Relaxed structures from a DFT study of Y on Ru's site in Ru (P63/mmc)

They can include metastable forms and reference structures, such as a clean host or a free molecule. Learned potentials proposed many of the starting structures, and made any amorphous part.

A periodic cell (Ru95Y), relaxed in PBEsol:
96
Lattice="10.764 0 0 -5.382 9.3219 0 0 0 12.7418" pbc="T T T"
Ru 5.386 1.54 1.057
Y 0.004 1.555 1.057
Ru 2.778 1.554 1.057
Ru 7.993 1.554 1.057
Ru 4.035 3.883 1.057
Ru 6.736 3.883 1.057
Ru -1.383 3.958 1.057
Ru 1.39 3.958 1.057
Ru -2.674 6.224 1.056
Ru 0.004 6.21 1.057
Ru 2.681 6.224 1.056
Ru 5.386 6.221 1.057
Ru -3.991 8.475 1.057
Ru -1.347 8.549 1.056
Ru 1.354 8.549 1.057
Ru 3.998 8.475 1.057
Ru 4.043 0.781 3.197
Ru 6.728 0.781 3.196
Ru 2.686 3.104 3.181
Ru 5.386 3.111 3.181
Ru 8.085 3.104 3.18
Ru -1.346 5.44 3.196
Ru 1.353 5.44 3.197
Ru 4.042 5.438 3.18
Ru 6.729 5.438 3.181
Ru -2.689 7.766 3.196
Ru 0.003 7.77 3.185
Ru 2.696 7.766 3.196
Ru 5.385 7.78 3.18
Ru 1.389 0.755 3.259
Ru 9.382 0.755 3.259
Ru 0.004 3.155 3.259
Ru 0.004 1.555 5.303
Ru 2.706 1.561 5.321
Ru 5.386 1.557 5.31
Ru 8.065 1.561 5.321
Ru -1.353 3.893 5.321
Ru 1.36 3.892 5.321
Ru 4.039 3.885 5.3
Ru 6.732 3.885 5.3
Ru -2.689 6.215 5.31
Ru 0.004 6.219 5.304
Ru 2.696 6.215 5.31
Ru 5.386 6.217 5.3
Ru -4.033 8.533 5.321
Ru -1.34 8.545 5.304
Ru 1.347 8.545 5.304
Ru 4.04 8.533 5.321
Ru 1.348 0.779 7.427
Ru 4.046 0.778 7.428
Ru 6.725 0.778 7.427
Ru 9.423 0.779 7.428
Ru 0.004 3.107 7.428
Ru 2.698 3.11 7.428
Ru 5.386 3.112 7.428
Ru 8.073 3.111 7.428
Ru -1.345 5.445 7.427
Ru 1.352 5.444 7.428
Ru 4.043 5.437 7.427
Ru 6.728 5.437 7.428
Ru -2.684 7.765 7.428
Ru 0.004 7.769 7.427
Ru 2.691 7.765 7.428
Ru 5.386 7.766 7.428
Ru 2.707 1.561 9.535
Ru 5.386 1.557 9.545
Ru 8.065 1.561 9.535
Ru -1.353 3.893 9.535
Ru 1.361 3.892 9.535
Ru -2.689 6.215 9.545
Ru 2.696 6.215 9.544
Ru -4.032 8.533 9.535
Ru 4.039 8.533 9.534
Ru 0.004 1.555 9.552
Ru 4.039 3.885 9.556
Ru 6.732 3.885 9.556
Ru 0.003 6.219 9.552
Ru 5.386 6.217 9.556
Ru -1.34 8.545 9.551
Ru 1.347 8.545 9.552
Ru 1.389 0.755 11.596
Ru 9.382 0.755 11.597
Ru 0.003 3.155 11.596
Ru 4.043 0.781 11.66
Ru 6.728 0.781 11.659
Ru 2.686 3.103 11.675
Ru 5.386 3.11 11.675
Ru 8.085 3.104 11.675
Ru -1.346 5.44 11.659
Ru 1.353 5.44 11.659
Ru 4.042 5.438 11.674
Ru 6.729 5.438 11.675
Ru -2.689 7.766 11.659
Ru 0.004 7.77 11.67
Ru 2.696 7.765 11.659
Ru 5.385 7.78 11.675
